Relaxed structures: ZrSi on AlP(001)

The contact is strained to fit the semiconductor's face, in one or more orientations, and the learned potential PET-MAD chose the terminations. DFT then relaxed each cell, with the semiconductor's middle held.

A periodic cell with two interfaces (Al32P36Si24Zr31), relaxed in r2SCAN:
123
Lattice="3.8692 3.8692 0 -7.7385 7.7385 0 0.7811 -0.5794 39.8807" pbc="T T T"
P 0 1.935 0.684
P -3.869 5.804 0.684
P 0 5.804 0.684
P -3.869 9.673 0.684
Al 1.935 1.935 2.052
Al -1.935 5.804 2.052
Al 1.935 5.804 2.052
Al -1.935 9.673 2.052
P -1.935 3.869 3.42
P 1.935 3.869 3.42
P -5.804 7.738 3.42
P -1.935 7.738 3.42
Al 0 3.869 4.788
Al 3.869 3.869 4.788
Al -3.869 7.738 4.788
Al 0 7.738 4.788
P -3.844 9.677 6.147
P -0.032 1.943 6.153
P -3.844 5.795 6.16
P -0.015 5.805 6.186
Al 1.93 1.954 7.47
Al -1.9 9.664 7.53
Al -1.943 5.797 7.597
Al 1.917 5.821 7.571
P -5.739 7.775 8.81
P 1.943 3.844 8.897
P -1.964 3.864 8.997
P -1.935 7.759 8.966
Al 3.946 3.835 10.166
Al 0.028 3.805 10.297
Al -3.881 7.901 10.319
Al -0.04 7.78 10.419
P 0.295 1.712 11.633
P -4.274 5.958 11.647
P -0.052 5.781 11.733
P -3.562 9.973 11.885
Zr -5.232 8.427 12.974
Zr 0.147 3.603 13.237
Zr -2.269 5.993 13.164
Zr 3.303 4.059 13.927
Zr -1.828 9.19 13.909
Zr 0.799 6.668 14.203
Si 1.502 2.168 15.03
Si -3.702 7.375 15.001
Si -1.13 4.764 15.202
Si -6.102 7.514 15.517
Si -0.853 2.397 15.592
Si -3.49 5.026 15.579
Zr -4.047 9.562 16.547
Zr 1.147 4.389 16.587
Zr -1.496 7.024 16.59
Zr 0.481 1.17 17.621
Zr -2.131 3.753 17.628
Zr -4.708 6.356 17.618
Si 2.369 3.074 18.584
Si -0.224 5.657 18.581
Si -2.808 8.247 18.588
Si 2.122 5.415 19.147
Si -0.464 8.003 19.151
Si -3.04 10.579 19.155
Zr 0.143 3.427 20.093
Zr -2.45 6.022 20.098
Zr -5.025 8.597 20.099
Zr 3.367 4.08 21.169
Zr 0.784 6.661 21.159
Zr -1.803 9.251 21.169
Si 1.479 2.195 22.107
Si -1.101 4.773 22.105
Si -3.684 7.367 22.114
Si -0.859 2.432 22.673
Si -3.448 5.021 22.675
Si -6.023 7.607 22.686
Zr 1.122 4.388 23.632
Zr -1.475 6.99 23.622
Zr -4.055 9.591 23.647
Zr 0.469 1.191 24.712
Zr -2.103 3.757 24.658
Zr -4.684 6.382 24.683
Si 2.304 3.011 25.738
Si -0.234 5.603 25.651
Si -2.813 8.268 25.679
Si -0.475 7.977 26.087
Si 2.119 5.418 26.183
Si -3.016 10.61 26.231
Zr -2.42 6.036 27.095
Zr 0.095 3.409 27.316
Zr -4.988 8.56 27.365
Zr 0.688 6.67 28.063
Zr -1.532 9.32 28.134
Zr 3.251 3.999 28.199
P 0.835 1.76 29.403
P -2.95 4.844 29.475
P -3.664 9.687 29.459
P 0.94 4.728 29.629
Zr -3.115 7.285 30.096
Al -1.011 5.096 30.847
Al -1.051 1.32 30.944
Al -4.96 5.246 30.902
Al 2.475 1.549 31.061
P -1.158 3.259 32.33
P -1.18 7.116 32.251
P -4.992 7.206 32.295
P 2.727 3.372 32.487
Al -3.097 3.279 33.687
Al 0.751 3.302 33.747
Al -6.927 7.153 33.742
Al -3.074 7.166 33.721
P 0.781 1.355 35.093
P -3.088 5.224 35.093
P 0.781 5.224 35.093
P -3.088 9.094 35.093
Al -1.154 1.355 36.461
Al -5.023 5.224 36.461
Al -1.154 5.224 36.461
Al -5.023 9.094 36.461
P -1.154 3.29 37.829
P 2.716 3.29 37.829
P -5.023 7.159 37.829
P -1.154 7.159 37.829
Al -3.088 3.29 39.197
Al 0.781 3.29 39.197
Al -6.957 7.159 39.197
Al -3.088 7.159 39.197
